Relaxed structures from a DFT study of C at the coincidence interface of Rh(111) with Ti(0001)

They can include metastable forms and reference structures, such as a clean host or a free molecule. Learned potentials proposed many of the starting structures, and made any amorphous part.

A periodic cell (CRh96Ti52), relaxed in r2SCAN with the first 29 atoms held:
149
Lattice="10.749 0 0 -5.3745 9.3089 0 -5.3745 3.103 22.1486" pbc="T T T"
Ti -4.969 7.659 18.939
Ti -3.785 2.795 19.011
Ti -0.864 3.446 18.991
Ti 2.001 4.011 18.991
Ti 4.849 4.749 19.002
Ti -2.893 5.594 19.023
Ti 0.08 6.21 18.991
Ti 2.954 6.893 19.023
Ti -1.983 8.308 19.002
Ti 0.976 9.065 19.011
Ti -7.024 9.92 19.002
Ti -4.219 10.489 19.023
Ti -1.349 11.116 19.011
Rh 0.406 4.556 21.026
Rh -6.277 6.887 21.047
Rh -3.647 6.912 21.047
Rh -4.983 9.177 21.047
Rh -2.258 4.454 21.055
Rh -4.87 4.568 21.092
Rh 3.139 4.638 21.051
Rh -1.033 6.882 21.051
Rh 1.65 6.914 21.055
Rh -7.695 9.118 21.092
Rh -2.342 9.29 21.092
Rh -6.264 11.456 21.051
Rh -3.549 11.609 21.055
Rh 0.303 9.237 21.178
Rh -8.971 11.435 21.178
Rh -0.864 11.614 21.178
Rh 1.764 0.635 1.211
Rh 4.443 0.646 1.179
Rh 7.112 0.685 1.187
Rh 9.804 0.702 1.22
Rh 0.405 2.989 1.187
Rh 3.08 2.961 1.177
Rh 5.745 2.976 1.182
Rh 8.432 3.001 1.187
Rh -0.958 5.303 1.188
Rh 1.731 5.328 1.186
Rh 4.387 5.301 1.213
Rh 7.074 5.303 1.214
Rh -2.264 7.614 1.216
Rh 0.413 7.655 1.182
Rh 3.089 7.682 1.214
Rh 5.769 7.643 1.253
Rh -0.957 2.22 3.386
Rh 1.729 2.199 3.382
Rh 4.41 2.189 3.358
Rh 7.1 2.211 3.377
Rh -2.305 4.529 3.389
Rh 0.384 4.53 3.386
Rh 3.055 4.519 3.374
Rh 5.747 4.519 3.38
Rh -3.641 6.847 3.397
Rh -0.948 6.847 3.385
Rh 1.727 6.859 3.38
Rh 4.408 6.857 3.388
Rh -4.98 9.192 3.393
Rh -2.288 9.17 3.381
Rh 0.389 9.182 3.37
Rh 3.074 9.204 3.383
Rh 4.404 3.719 5.537
Rh 3.05 6.073 5.546
Rh 5.747 6.05 5.545
Rh 4.409 8.408 5.54
Rh 0.398 1.429 5.566
Rh 3.078 1.422 5.56
Rh 5.741 1.419 5.551
Rh 8.442 1.422 5.564
Rh -0.958 3.742 5.579
Rh 7.095 3.727 5.571
Rh 1.727 3.751 5.575
Rh -2.309 6.057 5.573
Rh 0.37 6.076 5.574
Rh -3.642 8.399 5.559
Rh -0.97 8.4 5.569
Rh 1.702 8.415 5.551
Rh -3.66 5.247 7.743
Rh 4.377 5.268 7.685
Rh -4.994 7.592 7.67
Rh 3.019 7.635 7.673
Rh -6.313 9.959 7.713
Rh 1.708 9.959 7.743
Rh -2.293 2.956 7.773
Rh 0.391 2.977 7.766
Rh 3.048 2.968 7.777
Rh 5.736 2.954 7.765
Rh -0.973 5.277 7.772
Rh 1.695 5.304 7.768
Rh -2.327 7.579 7.754
Rh 0.346 7.614 7.765
Rh -3.642 9.937 7.755
Rh -0.976 9.928 7.774
Rh 4.346 6.806 9.769
Rh -4.94 9.112 9.928
Rh 3.046 9.257 9.911
Rh 5.616 4.484 10.021
Rh -3.738 6.727 9.997
Rh -2.301 9.099 10.036
Rh 1.787 2.134 10.077
Rh -0.871 2.17 10.069
Rh 4.402 2.157 10.083
Rh 7.061 2.189 10.07
Rh -2.341 4.436 10.062
Rh 0.371 4.532 10.078
Rh 3.017 4.568 10.067
Rh -1.049 6.795 10.064
Rh 1.652 6.916 10.055
Rh 0.379 9.216 10.086
C -6.396 8.274 11.066
Ti -2.084 2.285 12.105
Ti 0.826 3.014 12.111
Ti 3.799 3.609 12.141
Ti -3.992 4.453 12.081
Ti -1.156 5.147 12.13
Ti 1.744 5.745 12.135
Ti -3.168 7.381 12.113
Ti -0.3 7.956 12.097
Ti -2.429 10.19 12.149
Ti 4.688 6.485 12.17
Ti 2.533 8.573 12.195
Ti 0.47 10.828 12.184
Ti -5.385 9.545 12.314
Ti -3.689 2.753 14.427
Ti -0.792 3.399 14.379
Ti 2.109 4.133 14.41
Ti 5.007 4.807 14.43
Ti -2.863 5.594 14.371
Ti 0.065 6.298 14.382
Ti 2.946 6.983 14.432
Ti -4.901 7.706 14.445
Ti -1.996 8.443 14.414
Ti -4.037 10.637 14.448
Ti 0.86 9.149 14.457
Ti -7.07 9.913 14.47
Ti -1.189 11.277 14.45
Ti 3.735 3.594 16.745
Ti -4.112 4.402 16.716
Ti -1.235 5.081 16.737
Ti -6.19 6.454 16.707
Ti -3.259 7.221 16.705
Ti -0.383 7.945 16.744
Ti 2.525 8.597 16.73
Ti -5.385 9.381 16.7
Ti -2.506 10.048 16.731
Ti 0.814 2.899 16.752
Ti 1.688 5.765 16.751
Ti 0.436 10.795 16.774
Ti -7.467 11.529 16.753

A periodic cell (CRh95Ti52), relaxed in r2SCAN with the first 29 atoms held:
148
Lattice="10.749 0 0 -5.3745 9.3089 0 -5.3745 3.103 22.1486" pbc="T T T"
Ti -4.969 7.659 18.939
Ti -3.785 2.795 19.011
Ti -0.864 3.446 18.991
Ti 2.001 4.011 18.991
Ti 4.849 4.749 19.002
Ti -2.893 5.594 19.023
Ti 0.08 6.21 18.991
Ti 2.954 6.893 19.023
Ti -1.983 8.308 19.002
Ti 0.976 9.065 19.011
Ti -7.024 9.92 19.002
Ti -4.219 10.489 19.023
Ti -1.349 11.116 19.011
Rh 0.406 4.556 21.026
Rh -6.277 6.887 21.047
Rh -3.647 6.912 21.047
Rh -4.983 9.177 21.047
Rh -2.258 4.454 21.055
Rh -4.87 4.568 21.092
Rh 3.139 4.638 21.051
Rh -1.033 6.882 21.051
Rh 1.65 6.914 21.055
Rh -7.695 9.118 21.092
Rh -2.342 9.29 21.092
Rh -6.264 11.456 21.051
Rh -3.549 11.609 21.055
Rh 0.303 9.237 21.178
Rh -8.971 11.435 21.178
Rh -0.864 11.614 21.178
Rh 1.732 0.659 1.22
Rh 4.41 0.672 1.198
Rh 7.078 0.709 1.197
Rh 9.768 0.724 1.22
Rh 0.373 3.012 1.188
Rh 3.049 2.991 1.19
Rh 5.712 3.007 1.2
Rh 8.399 3.024 1.186
Rh -0.986 5.329 1.19
Rh 4.357 5.332 1.22
Rh 7.044 5.329 1.215
Rh 1.702 5.356 1.191
Rh -2.294 7.64 1.226
Rh 0.384 7.681 1.194
Rh 3.057 7.707 1.22
Rh 5.736 7.667 1.26
Rh 1.678 2.241 3.384
Rh 4.358 2.237 3.388
Rh -1.012 2.261 3.371
Rh 7.044 2.251 3.387
Rh -2.358 4.572 3.385
Rh 0.337 4.575 3.387
Rh 3.01 4.567 3.391
Rh 5.693 4.569 3.397
Rh -3.693 6.889 3.407
Rh -0.993 6.886 3.395
Rh 1.682 6.9 3.397
Rh 4.358 6.9 3.407
Rh -5.038 9.228 3.405
Rh -2.342 9.211 3.392
Rh 0.341 9.221 3.391
Rh 3.023 9.237 3.397
Rh 0.293 1.487 5.55
Rh 2.998 1.48 5.561
Rh 5.679 1.475 5.574
Rh 8.364 1.481 5.563
Rh -1.028 3.793 5.57
Rh 1.665 3.809 5.576
Rh 4.345 3.806 5.575
Rh 7.03 3.79 5.574
Rh -2.374 6.102 5.577
Rh 0.31 6.123 5.592
Rh 2.997 6.139 5.586
Rh 5.685 6.12 5.578
Rh -1.04 8.447 5.573
Rh -3.729 8.451 5.575
Rh 1.644 8.469 5.584
Rh 4.339 8.467 5.587
Rh 0.322 3.055 7.743
Rh -2.417 7.636 7.715
Rh -3.768 10.022 7.72
Rh -1.076 9.996 7.741
Rh -2.376 3.029 7.769
Rh 2.99 3.048 7.77
Rh 5.659 3.028 7.77
Rh -3.737 5.33 7.77
Rh -1.044 5.353 7.801
Rh 1.638 5.376 7.795
Rh 4.309 5.384 7.771
Rh -5.104 7.717 7.81
Rh 0.28 7.676 7.781
Rh 2.945 7.718 7.751
Rh -6.402 10.023 7.786
Rh 1.596 10.018 7.792
Rh -2.633 9.158 9.851
Rh 1.694 2.192 10
Rh 4.3 2.244 10.038
Rh -0.952 2.262 9.959
Rh 5.577 4.539 10.037
Rh -3.919 6.802 10.024
Rh 4.214 7.017 9.958
Rh 2.959 9.369 9.99
Rh 6.964 2.282 10.055
Rh -2.423 4.515 10.092
Rh 0.328 4.582 10.09
Rh 2.977 4.607 10.103
Rh -1.132 6.82 10.069
Rh 1.584 6.976 10.132
Rh 0.22 9.249 10.107
Ti -5.156 9.237 10.193
C -1.371 8.478 11.17
Ti -1.975 2.134 12.075
Ti 0.822 2.831 12.092
Ti 3.949 3.51 12.143
Ti -3.913 4.347 12.115
Ti -1.056 5.026 12.146
Ti 4.817 6.323 12.097
Ti -2.974 7.308 12.081
Ti 2.808 8.372 12.081
Ti -2.258 10.15 12.111
Ti 1.866 5.559 12.154
Ti 0.669 10.658 12.161
Ti 0.065 7.733 12.368
Ti -3.581 2.665 14.418
Ti -0.729 3.314 14.404
Ti 2.224 3.923 14.389
Ti 5.082 4.746 14.418
Ti -2.756 5.552 14.365
Ti 3.032 6.878 14.387
Ti -4.824 7.635 14.368
Ti -6.859 9.781 14.4
Ti -3.98 10.434 14.369
Ti -1.038 11.166 14.441
Ti 0.181 6.077 14.462
Ti -1.881 8.383 14.502
Ti 1.123 9.114 14.47
Ti -5.3 9.323 16.62
Ti 0.865 2.833 16.728
Ti 3.796 3.552 16.75
Ti -4.049 4.35 16.709
Ti -1.204 5.039 16.745
Ti 1.762 5.694 16.749
Ti -6.113 6.43 16.694
Ti -3.236 7.181 16.68
Ti -0.292 7.898 16.73
Ti 2.634 8.556 16.713
Ti -2.476 10.044 16.711
Ti -7.419 11.432 16.732
Ti 0.473 10.752 16.779

A periodic cell (Rh96Ti52), relaxed in r2SCAN with the first 29 atoms held:
148
Lattice="10.749 0 0 -5.3745 9.3089 0 -5.3745 3.103 22.1486" pbc="T T T"
Ti -4.969 7.659 18.939
Ti -3.785 2.795 19.011
Ti -0.864 3.446 18.991
Ti 2.001 4.011 18.991
Ti 4.849 4.749 19.002
Ti -2.893 5.594 19.023
Ti 0.08 6.21 18.991
Ti 2.954 6.893 19.023
Ti -1.983 8.308 19.002
Ti 0.976 9.065 19.011
Ti -7.024 9.92 19.002
Ti -4.219 10.489 19.023
Ti -1.349 11.116 19.011
Rh 0.406 4.556 21.026
Rh -6.277 6.887 21.047
Rh -3.647 6.912 21.047
Rh -4.983 9.177 21.047
Rh -2.258 4.454 21.055
Rh -4.87 4.568 21.092
Rh 3.139 4.638 21.051
Rh -1.033 6.882 21.051
Rh 1.65 6.914 21.055
Rh -7.695 9.118 21.092
Rh -2.342 9.29 21.092
Rh -6.264 11.456 21.051
Rh -3.549 11.609 21.055
Rh 0.303 9.237 21.178
Rh -8.971 11.435 21.178
Rh -0.864 11.614 21.178
Rh 1.762 0.654 1.217
Rh 4.441 0.665 1.192
Rh 7.109 0.704 1.194
Rh 9.801 0.719 1.223
Rh 0.404 3.008 1.192
Rh 3.078 2.984 1.185
Rh 5.743 2.998 1.2
Rh 8.43 3.022 1.191
Rh -0.96 5.324 1.191
Rh 1.729 5.349 1.191
Rh 4.383 5.323 1.219
Rh 7.075 5.324 1.216
Rh -2.266 7.636 1.225
Rh 0.411 7.675 1.192
Rh 3.085 7.7 1.218
Rh 5.766 7.662 1.258
Rh 1.725 2.232 3.384
Rh 4.411 2.229 3.373
Rh 7.09 2.244 3.387
Rh -0.96 2.252 3.389
Rh -2.309 4.563 3.391
Rh 0.381 4.563 3.395
Rh 3.054 4.556 3.39
Rh 5.742 4.552 3.387
Rh -3.644 6.879 3.404
Rh -0.951 6.879 3.398
Rh 1.726 6.892 3.393
Rh 4.403 6.89 3.4
Rh -4.987 9.221 3.402
Rh -2.292 9.202 3.393
Rh 0.387 9.212 3.391
Rh 3.069 9.23 3.39
Rh 3.088 1.475 5.541
Rh 8.418 1.472 5.542
Rh 5.747 6.087 5.545
Rh 0.388 1.467 5.566
Rh 5.739 1.462 5.581
Rh -0.965 3.78 5.588
Rh 1.724 3.791 5.582
Rh 4.405 3.788 5.578
Rh 7.089 3.776 5.589
Rh -2.321 6.105 5.594
Rh 0.363 6.116 5.581
Rh 3.051 6.126 5.578
Rh -3.651 8.436 5.571
Rh -0.983 8.44 5.593
Rh 4.402 8.448 5.563
Rh 1.704 8.454 5.58
Rh -5.02 7.643 7.735
Rh -6.346 10.02 7.739
Rh -3.623 10 7.743
Rh -2.299 3.007 7.777
Rh 0.395 3.028 7.785
Rh 3.058 3.036 7.764
Rh 5.724 3.013 7.795
Rh -3.67 5.316 7.77
Rh -0.977 5.325 7.78
Rh 1.695 5.356 7.777
Rh 4.371 5.369 7.76
Rh -2.327 7.648 7.817
Rh 0.345 7.656 7.779
Rh 3.017 7.691 7.752
Rh -0.977 9.975 7.786
Rh 1.717 10.009 7.774
Ti -4.907 9.208 9.618
Rh 1.795 2.192 10.009
Rh -2.359 4.487 10.048
Rh 5.637 4.546 10.029
Rh 4.333 7.023 9.973
Rh 0.351 9.252 10.042
Rh 3.082 9.322 10.017
Rh -0.859 2.188 10.068
Rh 4.404 2.195 10.073
Rh 7.057 2.24 10.094
Rh 0.377 4.559 10.088
Rh 3.031 4.644 10.068
Rh -3.784 6.807 10.073
Rh -1.058 6.84 10.059
Rh 1.652 6.977 10.073
Rh -2.362 9.14 10.198
Ti -2.103 2.145 12.109
Ti 0.767 2.891 12.091
Ti 3.788 3.546 12.073
Ti -3.977 4.375 12.091
Ti -1.162 5.112 12.088
Ti 1.736 5.636 12.124
Ti 4.743 6.343 12.127
Ti -3.113 7.507 12.136
Ti -0.228 7.908 12.078
Ti 2.586 8.451 12.132
Ti -5.442 9.302 12.165
Ti 0.453 10.705 12.151
Rh -2.55 10.486 12.483
Ti -3.691 2.671 14.411
Ti -0.82 3.38 14.361
Ti 2.118 3.974 14.367
Ti 4.998 4.725 14.403
Ti -2.868 5.557 14.367
Ti 0.055 6.23 14.367
Ti 2.963 6.874 14.384
Ti -4.97 7.643 14.394
Ti -1.94 8.444 14.449
Ti 0.955 9.062 14.436
Ti -6.98 9.829 14.394
Ti -4.111 10.412 14.412
Ti -1.198 11.171 14.486
Ti 0.807 2.854 16.728
Ti 3.744 3.576 16.741
Ti -4.107 4.37 16.701
Ti -1.239 5.061 16.727
Ti 1.689 5.725 16.724
Ti -6.182 6.417 16.703
Ti -3.262 7.21 16.679
Ti -0.369 7.92 16.733
Ti 2.556 8.558 16.711
Ti -5.396 9.331 16.725
Ti -2.522 10.037 16.713
Ti -7.46 11.48 16.732
Ti 0.446 10.757 16.765

A periodic cell (Rh96Ti52), relaxed in r2SCAN with the first 29 atoms held:
148
Lattice="10.749 0 0 -5.3745 9.3089 0 -5.3745 3.103 22.1486" pbc="T T T"
Ti -4.969 7.659 18.939
Ti -3.785 2.795 19.011
Ti -0.864 3.446 18.991
Ti 2.001 4.011 18.991
Ti 4.849 4.749 19.002
Ti -2.893 5.594 19.023
Ti 0.08 6.21 18.991
Ti 2.954 6.893 19.023
Ti -1.983 8.308 19.002
Ti 0.976 9.065 19.011
Ti -7.024 9.92 19.002
Ti -4.219 10.489 19.023
Ti -1.349 11.116 19.011
Rh 0.406 4.556 21.026
Rh -6.277 6.887 21.047
Rh -3.647 6.912 21.047
Rh -4.983 9.177 21.047
Rh -2.258 4.454 21.055
Rh -4.87 4.568 21.092
Rh 3.139 4.638 21.051
Rh -1.033 6.882 21.051
Rh 1.65 6.914 21.055
Rh -7.695 9.118 21.092
Rh -2.342 9.29 21.092
Rh -6.264 11.456 21.051
Rh -3.549 11.609 21.055
Rh 0.303 9.237 21.178
Rh -8.971 11.435 21.178
Rh -0.864 11.614 21.178
Rh 1.776 0.652 1.22
Rh 4.455 0.665 1.193
Rh 7.125 0.701 1.193
Rh 9.816 0.717 1.223
Rh 0.418 3.005 1.192
Rh 3.093 2.98 1.19
Rh 5.758 2.995 1.193
Rh 8.445 3.017 1.191
Rh -0.946 5.321 1.193
Rh 1.743 5.345 1.193
Rh 4.399 5.319 1.222
Rh 7.086 5.322 1.22
Rh -2.252 7.635 1.223
Rh 0.426 7.673 1.191
Rh 3.101 7.698 1.22
Rh 5.779 7.661 1.258
Rh -0.938 2.245 3.391
Rh 1.751 2.226 3.393
Rh 4.432 2.221 3.387
Rh 7.118 2.237 3.387
Rh 3.078 4.549 3.391
Rh 5.764 4.549 3.394
Rh -2.286 4.556 3.393
Rh 0.405 4.557 3.394
Rh -3.622 6.875 3.403
Rh -0.926 6.875 3.391
Rh 1.749 6.887 3.393
Rh 4.426 6.885 3.403
Rh -4.963 9.219 3.403
Rh -2.268 9.201 3.394
Rh 0.414 9.212 3.387
Rh 3.093 9.228 3.394
Rh 0.42 1.462 5.576
Rh 3.106 1.461 5.579
Rh 5.779 1.454 5.577
Rh 8.469 1.455 5.577
Rh -0.935 3.774 5.583
Rh 1.752 3.789 5.583
Rh 4.433 3.784 5.577
Rh 7.122 3.766 5.579
Rh -2.284 6.091 5.575
Rh 0.396 6.108 5.583
Rh 3.078 6.118 5.576
Rh 5.773 6.101 5.567
Rh -3.617 8.434 5.567
Rh -0.94 8.432 5.577
Rh 1.736 8.444 5.579
Rh 4.432 8.445 5.567
Rh -3.632 5.294 7.748
Rh -2.291 7.622 7.75
Rh -4.97 7.659 7.712
Rh 3.062 7.684 7.747
Rh -3.59 10 7.747
Rh -2.261 2.994 7.779
Rh 0.426 3.015 7.777
Rh 3.092 3.03 7.78
Rh 5.766 3.006 7.778
Rh -0.94 5.309 7.777
Rh 1.729 5.345 7.777
Rh 4.408 5.358 7.751
Rh 0.384 7.647 7.779
Rh -6.277 9.998 7.75
Rh -0.933 9.974 7.777
Rh 1.755 9.999 7.778
Rh -3.7 6.811 9.941
Rh 4.405 6.987 9.943
Rh -4.871 9.187 9.94
Rh 5.681 4.547 10.027
Rh -2.226 9.133 10.027
Rh 3.129 9.304 10.028
Rh -0.842 2.201 10.063
Rh 1.841 2.229 10.065
Rh 4.456 2.201 10.071
Rh 7.087 2.227 10.072
Rh -2.329 4.477 10.067
Rh 0.405 4.558 10.092
Rh 3.069 4.657 10.063
Rh -1.014 6.816 10.062
Rh 1.7 6.965 10.067
Rh 0.418 9.244 10.07
Ti -2.139 2.215 12.097
Ti 0.736 2.899 12.127
Ti 3.709 3.518 12.096
Ti -4.038 4.358 12.118
Ti -1.189 5.098 12.128
Ti 1.678 5.664 12.127
Ti 4.599 6.314 12.109
Ti -3.212 7.303 12.109
Ti -0.343 7.93 12.097
Ti 2.464 8.499 12.118
Ti -5.535 9.353 12.11
Ti -2.572 10.113 12.119
Ti 0.411 10.759 12.181
Ti -3.733 2.673 14.43
Ti -0.86 3.37 14.383
Ti 2.069 4.047 14.382
Ti 4.943 4.741 14.408
Ti -2.909 5.539 14.379
Ti 0.019 6.247 14.383
Ti 2.92 6.935 14.378
Ti -4.965 7.657 14.352
Ti -2.02 8.388 14.408
Ti 0.85 9.083 14.43
Ti -7.073 9.843 14.408
Ti -4.16 10.498 14.378
Ti -1.263 11.217 14.429
Ti 0.795 2.862 16.736
Ti 3.722 3.57 16.74
Ti -4.129 4.369 16.713
Ti -1.255 5.062 16.737
Ti 1.676 5.739 16.736
Ti -6.2 6.437 16.691
Ti -3.296 7.202 16.69
Ti -0.4 7.92 16.741
Ti 2.513 8.575 16.712
Ti -5.41 9.335 16.69
Ti -2.541 10.03 16.712
Ti -7.48 11.483 16.741
Ti 0.405 10.761 16.768

A slab (Rh96Ti52, net moment 16.7 μB), relaxed in r2SCAN with the first 29 atoms held:
148
Lattice="10.749 0 0 -5.3745 9.3089 0 0 0 32.92" pbc="T T F"
Ti 9.099 0.612 13.345
Ti -0.865 3.447 13.334
Ti 2.001 4.011 13.334
Ti 4.849 4.749 13.345
Ti 0.08 6.211 13.334
Ti 5.78 7.66 13.281
Ti -1.983 8.309 13.345
Ti 1.155 1.181 13.366
Ti 4.025 1.808 13.354
Ti 6.964 2.796 13.354
Ti -2.893 5.595 13.366
Ti 2.954 6.894 13.366
Ti 0.976 9.066 13.354
Rh -0.89 2.148 15.394
Rh 1.825 2.3 15.398
Rh -2.259 4.455 15.398
Rh 0.405 4.557 15.369
Rh 3.139 4.639 15.394
Rh 5.879 4.569 15.435
Rh -3.647 6.913 15.39
Rh -1.033 6.883 15.394
Rh 1.649 6.914 15.398
Rh 4.472 6.888 15.39
Rh 3.054 9.119 15.435
Rh -4.983 9.178 15.39
Rh -2.342 9.291 15.435
Rh 7.152 2.127 15.521
Rh 4.51 2.305 15.521
Rh 0.302 9.237 15.521
Ti 10.734 0.023 6.505
Ti 2.892 0.733 6.5
Ti 5.78 1.453 6.53
Ti 8.663 2.178 6.525
Ti 0.813 2.889 6.531
Ti 3.71 3.582 6.528
Ti 6.604 4.317 6.501
Ti -1.245 5.037 6.526
Ti 1.651 5.745 6.526
Ti 4.544 6.454 6.509
Ti -3.305 7.19 6.507
Ti -0.401 7.903 6.525
Ti 2.477 8.621 6.501
Ti 9.089 0.503 8.679
Ti 1.249 1.199 8.673
Ti 4.119 1.905 8.699
Ti 7.005 2.662 8.696
Ti -0.842 3.36 8.697
Ti 2.066 4.077 8.697
Ti 4.949 4.787 8.68
Ti -2.919 5.506 8.674
Ti -0.007 6.23 8.695
Ti 2.891 6.962 8.674
Ti 5.784 7.66 8.668
Ti -2.066 8.373 8.678
Ti 0.845 9.095 8.697
Ti 10.716 0.034 11.052
Ti 2.833 0.716 11.067
Ti 5.779 1.454 11.113
Ti 8.637 2.176 11.09
Ti 0.799 2.864 11.091
Ti 3.723 3.566 11.089
Ti 6.618 4.369 11.066
Ti -1.257 5.064 11.091
Ti 1.675 5.743 11.092
Ti 4.542 6.437 11.051
Ti -3.292 7.197 11.051
Ti -0.397 7.925 11.089
Ti 2.514 8.58 11.065
Rh 8.499 1.429 17.714
Rh 0.429 1.467 17.683
Rh 3.103 1.491 17.711
Rh 5.781 1.454 17.749
Rh -0.918 3.767 17.689
Rh 1.752 3.805 17.69
Rh 4.444 3.82 17.715
Rh 7.153 3.754 17.712
Rh -2.281 6.082 17.683
Rh 0.384 6.098 17.689
Rh 3.071 6.122 17.683
Rh 5.794 6.108 17.684
Rh -3.63 8.447 17.684
Rh -0.974 8.421 17.715
Rh 1.713 8.425 17.712
Rh 4.431 8.426 17.683
Rh 1.756 0.681 19.882
Rh 4.431 0.679 19.899
Rh 7.126 0.671 19.898
Rh 9.825 0.669 19.88
Rh 0.416 3.003 19.88
Rh 3.1 3.021 19.888
Rh 5.786 3.009 19.898
Rh 8.479 2.991 19.888
Rh -0.943 5.325 19.879
Rh 1.747 5.341 19.88
Rh 4.438 5.348 19.88
Rh 7.124 5.326 19.882
Rh -2.296 7.653 19.881
Rh 0.389 7.657 19.887
Rh 3.088 7.663 19.881
Rh 5.781 7.66 19.878
Rh -0.932 2.229 22.083
Rh 1.751 2.23 22.083
Rh 4.437 2.232 22.089
Rh 7.128 2.229 22.088
Rh -2.28 4.556 22.083
Rh 0.407 4.556 22.079
Rh 3.092 4.559 22.083
Rh 5.781 4.562 22.087
Rh -3.625 6.883 22.085
Rh -0.938 6.88 22.083
Rh 1.75 6.883 22.083
Rh 4.439 6.885 22.085
Rh -4.967 9.21 22.085
Rh -2.284 9.208 22.087
Rh 0.406 9.208 22.088
Rh 3.099 9.209 22.086
Rh 0.407 1.452 24.267
Rh 3.092 1.453 24.265
Rh 5.78 1.453 24.265
Rh 8.469 1.452 24.264
Rh -0.939 3.78 24.264
Rh 1.749 3.781 24.264
Rh 4.436 3.783 24.264
Rh 7.123 3.781 24.265
Rh -2.284 6.107 24.266
Rh 0.404 6.108 24.264
Rh 3.093 6.11 24.266
Rh 5.779 6.109 24.27
Rh -3.626 8.434 24.27
Rh -0.94 8.434 24.265
Rh 1.75 8.435 24.265
Rh 4.437 8.435 24.269
Rh 1.755 0.677 26.422
Rh 4.441 0.676 26.419
Rh 7.127 0.678 26.419
Rh 9.816 0.679 26.421
Rh 0.411 3.005 26.419
Rh 3.096 3.005 26.419
Rh 5.783 3.005 26.419
Rh 8.472 3.005 26.419
Rh -0.934 5.33 26.419
Rh 1.752 5.333 26.419
Rh 4.438 5.333 26.422
Rh 7.127 5.331 26.423
Rh -2.277 7.657 26.422
Rh 0.409 7.659 26.419
Rh 3.096 7.661 26.422
Rh 5.785 7.659 26.424

A slab (CRh96Ti52, net moment 15.1 μB), relaxed in r2SCAN with the first 29 atoms held:
149
Lattice="10.749 0 0 -5.3745 9.3089 0 0 0 32.92" pbc="T T F"
Ti 9.1 0.612 13.345
Ti -0.865 3.447 13.334
Ti 2.001 4.011 13.334
Ti 4.849 4.749 13.345
Ti 0.08 6.211 13.334
Ti 5.78 7.66 13.281
Ti -1.983 8.309 13.345
Ti 1.156 1.181 13.366
Ti 4.026 1.808 13.354
Ti 6.964 2.796 13.354
Ti -2.893 5.595 13.366
Ti 2.954 6.894 13.366
Ti 0.976 9.066 13.354
Rh -0.889 2.148 15.394
Rh 1.826 2.3 15.398
Rh -2.259 4.455 15.398
Rh 0.405 4.557 15.369
Rh 3.139 4.639 15.394
Rh 5.879 4.569 15.435
Rh -3.647 6.913 15.39
Rh -1.033 6.882 15.394
Rh 1.649 6.914 15.398
Rh 4.472 6.888 15.39
Rh 3.054 9.119 15.435
Rh -4.983 9.178 15.39
Rh -2.342 9.291 15.435
Rh 7.153 2.127 15.521
Rh 4.511 2.305 15.521
Rh 0.302 9.237 15.521
C 5.97 7.035 6.247
Ti 5.515 9.061 6.283
Ti 2.943 0.783 6.514
Ti 5.79 1.585 6.521
Ti 0.767 2.756 6.528
Ti 3.717 3.531 6.515
Ti 1.425 5.693 6.505
Ti 4.083 6.374 6.491
Ti -2.792 7.224 6.494
Ti 2.442 8.653 6.504
Ti -1.327 4.827 6.567
Ti 6.426 4.921 6.557
Ti 8.72 2.121 6.669
Ti -0.239 8.114 6.699
Ti 5.844 7.424 8.463
Ti 9.233 0.317 8.633
Ti 1.222 1.097 8.638
Ti 2.06 4.048 8.638
Ti 4.113 1.908 8.732
Ti 6.974 2.792 8.652
Ti -0.116 6.213 8.695
Ti 2.673 6.979 8.729
Ti -0.75 3.339 8.788
Ti 4.837 4.744 8.752
Ti -2.837 5.475 8.771
Ti -2.038 8.473 8.79
Ti 0.987 9.303 8.771
Ti 8.611 2.142 11.047
Ti 4.539 6.467 11.012
Ti -3.306 7.202 11.032
Ti 5.37 9.303 11.016
Ti 2.836 0.744 11.09
Ti 5.768 1.508 11.119
Ti 0.825 2.836 11.099
Ti 3.695 3.579 11.104
Ti 6.613 4.374 11.06
Ti -1.248 5.071 11.113
Ti 1.648 5.704 11.086
Ti -0.353 7.92 11.071
Ti 2.53 8.586 11.09
Rh 8.499 1.429 17.713
Rh 0.43 1.467 17.683
Rh 3.104 1.492 17.711
Rh 5.782 1.454 17.749
Rh -0.917 3.766 17.689
Rh 1.753 3.805 17.689
Rh 4.445 3.82 17.714
Rh 7.153 3.753 17.711
Rh -2.28 6.082 17.683
Rh 0.384 6.098 17.688
Rh 3.072 6.122 17.682
Rh 5.795 6.108 17.683
Rh -3.628 8.447 17.683
Rh -0.973 8.421 17.714
Rh 1.713 8.425 17.711
Rh 4.432 8.426 17.683
Rh 1.757 0.681 19.881
Rh 4.432 0.68 19.898
Rh 7.127 0.672 19.898
Rh 9.826 0.669 19.879
Rh 0.417 3.004 19.878
Rh 3.101 3.022 19.887
Rh 5.787 3.01 19.898
Rh 8.481 2.992 19.887
Rh -0.942 5.325 19.879
Rh 1.748 5.341 19.878
Rh 4.439 5.349 19.879
Rh 7.125 5.326 19.881
Rh -2.295 7.653 19.88
Rh 0.39 7.657 19.887
Rh 3.089 7.663 19.88
Rh 5.782 7.66 19.877
Rh -0.931 2.23 22.082
Rh 1.752 2.23 22.082
Rh 4.438 2.232 22.088
Rh 7.129 2.23 22.088
Rh -2.278 4.556 22.082
Rh 0.408 4.557 22.078
Rh 3.093 4.56 22.082
Rh 5.783 4.562 22.085
Rh -3.624 6.884 22.084
Rh -0.937 6.881 22.082
Rh 1.751 6.884 22.082
Rh 4.44 6.885 22.084
Rh -4.965 9.21 22.084
Rh -2.283 9.209 22.086
Rh 0.407 9.209 22.087
Rh 3.1 9.209 22.085
Rh 0.408 1.453 24.265
Rh 3.093 1.454 24.264
Rh 5.781 1.454 24.263
Rh 8.47 1.453 24.263
Rh -0.937 3.78 24.263
Rh 1.75 3.782 24.263
Rh 4.437 3.783 24.263
Rh 7.124 3.782 24.264
Rh -2.283 6.108 24.265
Rh 0.405 6.109 24.263
Rh 3.094 6.111 24.265
Rh 5.78 6.11 24.268
Rh -3.625 8.435 24.268
Rh -0.939 8.435 24.263
Rh 1.751 8.435 24.264
Rh 4.438 8.436 24.268
Rh 1.756 0.678 26.42
Rh 4.442 0.677 26.418
Rh 7.129 0.679 26.418
Rh 9.818 0.68 26.419
Rh 0.412 3.006 26.417
Rh 3.098 3.006 26.418
Rh 5.784 3.005 26.418
Rh 8.473 3.005 26.417
Rh -0.933 5.331 26.417
Rh 1.753 5.333 26.417
Rh 4.439 5.333 26.419
Rh 7.128 5.331 26.42
Rh -2.276 7.657 26.419
Rh 0.411 7.659 26.417
Rh 3.097 7.662 26.42
Rh 5.785 7.66 26.422
